Relaxed crystal structures

MgIr3 (Imm2), relaxed in r2SCAN:
{"group": "Imm2", "cell": {"a": 2.748, "b": 8.797, "c": 4.761}, "sites": [["Mg", "2a", 0, 0, 0], ["Ir", "2b", 0, 0.5, 0.0154], ["Ir", "4d", 0, 0.2444, 0.3267]]}

LiIr3 (Imm2), relaxed in r2SCAN:
{"group": "Imm2", "cell": {"a": 2.676, "b": 8.703, "c": 4.67}, "sites": [["Li", "2a", 0, 0, 0], ["Ir", "2b", 0, 0.5, 0.0165], ["Ir", "4d", 0, 0.2403, 0.3246]]}

Na3Li (Immm), relaxed in r2SCAN:
{"group": "Immm", "cell": {"a": 4, "b": 5.79, "c": 11.554}, "sites": [["Na", "2a", 0, 0, 0], ["Na", "4j", 0.5, 0, 0.2624], ["Li", "2c", 0.5, 0.5, 0]]}

MgRh3 (Imm2), relaxed in PBEsol:
{"group": "Imm2", "cell": {"a": 2.732, "b": 8.681, "c": 4.702}, "sites": [["Mg", "2a", 0, 0, 0], ["Rh", "2b", 0, 0.5, 0.0127], ["Rh", "4d", 0, 0.2455, 0.3287]]}

Ir3Al (Imm2), relaxed in r2SCAN:
{"group": "Imm2", "cell": {"a": 2.743, "b": 8.662, "c": 4.719}, "sites": [["Al", "2a", 0, 0, 0], ["Ir", "2b", 0, 0.5, -0.0034], ["Ir", "4d", 0, 0.2541, 0.3343]]}
